Relaxed structures: K2NiH4

Shear strain was applied to K2NiH4 between [001] and [100]. The strain is the decrease of the right angle between them, in hundredths of a radian. Indices refer to the conventional cell of the ordered crystal (I4/mmm). Only the atoms relaxed in the strained cells.

K2NiH4 (I4/mmm), relaxed in HSE06 (VASP):
{"group": "I4/mmm", "cell": {"a": 5.754, "c": 7.405}, "sites": [["H", "8h", 0.1885, 0.1885, 0], ["K", "4d", 0, 0.5, 0.25], ["Ni", "2a", 0, 0, 0]]}

K2NiH4 (I4/mmm), +0.75% shear strain between [001] and [100], relaxed in HSE06 (VASP):
{"group": "C2/m", "cell": {"a": 9.343, "b": 5.754, "c": 5.754, "beta": 127.58}, "sites": [["H", "8j", 0.0002, 0.1885, 0.1887], ["K", "4i", 0.25, 0.5, 0.2507], ["Ni", "2a", 0, 0, 0]]}

K2NiH4 (I4/mmm), +0.75% shear strain between [001] and [100], relaxed in PBEsol (GPAW):
{"group": "C2/m", "cell": {"a": 9.273, "b": 5.626, "c": 5.626, "beta": 126.92}, "sites": [["H", "8j", 0.0002, 0.1916, 0.1918], ["K", "4i", 0.25, 0.5, 0.2506], ["Ni", "2a", 0, 0, 0]]}

K2NiH4 (I4/mmm), +0.75% shear strain between [001] and [100], relaxed in r2SCAN (VASP):
{"group": "C2/m", "cell": {"a": 9.327, "b": 5.682, "c": 5.682, "beta": 127.1}, "sites": [["H", "8j", 0.0001, 0.1897, 0.1899], ["K", "4i", 0.25, 0.5, 0.2506], ["Ni", "2a", 0, 0, 0]]}

K2NiH4 (I4/mmm), +1.5% shear strain between [001] and [100], relaxed in HSE06 (VASP):
{"group": "C2/m", "cell": {"a": 9.309, "b": 5.754, "c": 5.754, "beta": 127.31}, "sites": [["H", "8j", 0.0004, 0.1885, 0.1889], ["K", "4i", 0.25, 0.5, 0.2513], ["Ni", "2a", 0, 0, 0]]}

K2NiH4 (I4/mmm), +1.5% shear strain between [001] and [100], relaxed in PBEsol (GPAW):
{"group": "C2/m", "cell": {"a": 9.239, "b": 5.626, "c": 5.626, "beta": 126.65}, "sites": [["H", "8j", 0.0003, 0.1916, 0.1919], ["K", "4i", 0.25, 0.5, 0.2513], ["Ni", "2a", 0, 0, 0]]}

K2NiH4 (I4/mmm), +1.5% shear strain between [001] and [100], relaxed in r2SCAN (VASP):
{"group": "C2/m", "cell": {"a": 9.294, "b": 5.682, "c": 5.682, "beta": 126.83}, "sites": [["H", "8j", 0, 0.1897, 0.1897], ["K", "4i", 0.25, 0.5, 0.2513], ["Ni", "2a", 0, 0, 0]]}

K2NiH4 (I4/mmm), +2.25% shear strain between [001] and [100], relaxed in HSE06 (VASP):
{"group": "C2/m", "cell": {"a": 9.275, "b": 5.754, "c": 5.754, "beta": 127.04}, "sites": [["H", "8j", 0.0005, 0.1885, 0.189], ["K", "4i", 0.25, 0.5, 0.2521], ["Ni", "2a", 0, 0, 0]]}

K2NiH4 (I4/mmm), +2.25% shear strain between [001] and [100], relaxed in PBEsol (GPAW):
{"group": "C2/m", "cell": {"a": 9.205, "b": 5.626, "c": 5.626, "beta": 126.37}, "sites": [["H", "8j", 0.0005, 0.1916, 0.192], ["K", "4i", 0.25, 0.5, 0.252], ["Ni", "2a", 0, 0, 0]]}

K2NiH4 (I4/mmm), +2.25% shear strain between [001] and [100], relaxed in r2SCAN (VASP):
{"group": "C2/m", "cell": {"a": 9.26, "b": 5.682, "c": 5.682, "beta": 126.55}, "sites": [["H", "8j", 0.0005, 0.1897, 0.1902], ["K", "4i", 0.25, 0.5, 0.252], ["Ni", "2a", 0, 0, 0]]}
